Relaxed structures from a DFT study of Ta(NMe2)5 adsorbed on bare RuAl(110)

They can include metastable forms and reference structures, such as a clean host or a free molecule. Learned potentials proposed many of the starting structures, and made any amorphous part.

A slab (Al32C10H30N5Ru32Ta), relaxed in vdW-DF2 with the first 32 atoms held:
110
Lattice="12.2309 0 0 -6.1155 8.6486 0 0 0 30.816" pbc="T T F"
Al 1.528 0 5.136
Al 4.586 0 5.136
Al 7.644 0 5.136
Al 10.702 0 5.136
Ru 0 2.162 5.136
Ru 3.058 2.162 5.136
Ru 6.116 2.162 5.136
Ru 9.173 2.162 5.136
Al -1.529 4.324 5.136
Al 1.529 4.324 5.136
Al 4.586 4.324 5.136
Al 7.644 4.324 5.136
Ru -3.058 6.487 5.136
Ru 0 6.487 5.136
Ru 3.058 6.487 5.136
Ru 6.116 6.487 5.136
Ru 0 0 7.298
Ru 3.058 0 7.298
Ru 6.116 0 7.298
Ru 9.173 0 7.298
Al -1.528 2.162 7.298
Al 1.529 2.162 7.298
Al 4.586 2.162 7.298
Al 7.644 2.162 7.298
Ru -3.058 4.324 7.298
Ru 0 4.324 7.298
Ru 3.058 4.324 7.298
Ru 6.116 4.324 7.298
Al -4.586 6.487 7.298
Al -1.528 6.487 7.298
Al 1.529 6.487 7.298
Al 4.586 6.487 7.298
Ru 3.073 2.143 9.432
Ru 6.101 2.143 9.432
Ru 0 2.157 9.376
Ru 9.159 2.15 9.44
Al -1.565 4.313 9.425
Al 1.547 4.335 9.405
Al 4.589 4.332 9.421
Ru 3.058 6.506 9.406
Ru 6.125 6.487 9.399
Al 4.605 8.645 9.434
Al 1.548 0.004 9.466
Al 4.598 0.012 9.545
Al 7.688 4.334 9.465
Ru -0.047 6.502 9.507
Al 1.483 8.636 9.453
Ru -3.004 6.53 9.556
Al 10.735 2.096 11.501
Al 1.496 2.232 11.464
Al 7.603 2.163 11.5
Ru 0.016 4.314 11.47
Ru 3.087 4.356 11.53
Ru 6.095 4.353 11.537
Al -4.602 6.511 11.49
Al 1.523 6.458 11.541
Ru 3.036 8.589 11.523
Ru 0.023 0.006 11.577
Al 4.61 2.135 11.558
Al 4.61 6.506 11.575
Ru 9.216 4.191 11.818
Al -1.633 6.624 11.917
Ru 6.161 0.028 12.069
Ru 3.008 0.181 12.054
H 9.469 2.807 12.755
N -2.098 5.341 13.502
H 5.894 3.469 13.787
H -0.127 4.55 13.796
C -3.415 4.991 13.82
H 8.083 5.782 13.874
H 0.341 0.059 14.164
N 2.392 0.656 14.236
H 0.933 2.226 14.183
H 2.607 2.803 14.224
H 2.245 7.149 14.17
Ta 4.634 0.406 14.318
H 8.794 0.816 14.266
C -1.083 4.63 14.332
N 0.707 8.631 14.272
H 7.497 2.015 14.363
H 0.63 6.515 14.521
H -4.653 7.395 14.509
C 1.931 2.038 14.597
H -1.419 3.621 14.588
H 8.684 4.242 14.598
C 7.801 1.027 14.688
C 1.308 7.337 14.706
C -4.845 8.44 14.696
C 5.447 3.532 14.783
H 4.665 4.305 14.754
N 4.894 2.236 15.21
H -0.91 5.197 15.251
H 6.227 3.87 15.484
H 1.853 2.131 15.689
H -3.356 6.671 15.735
H 7.903 1.039 15.786
H 1.551 7.362 15.775
H -5.03 8.581 15.772
N -1.599 7.834 16.011
C -2.677 6.971 16.519
C 4.441 2.394 16.618
H 3.77 3.26 16.703
H 6.285 0.04 16.861
H 3.906 1.516 16.97
H -2.259 6.055 16.962
C -0.604 7.964 17.099
H 5.299 2.575 17.28
H -0.129 7 17.33
H -3.256 7.472 17.312
H -1.102 8.305 18.019
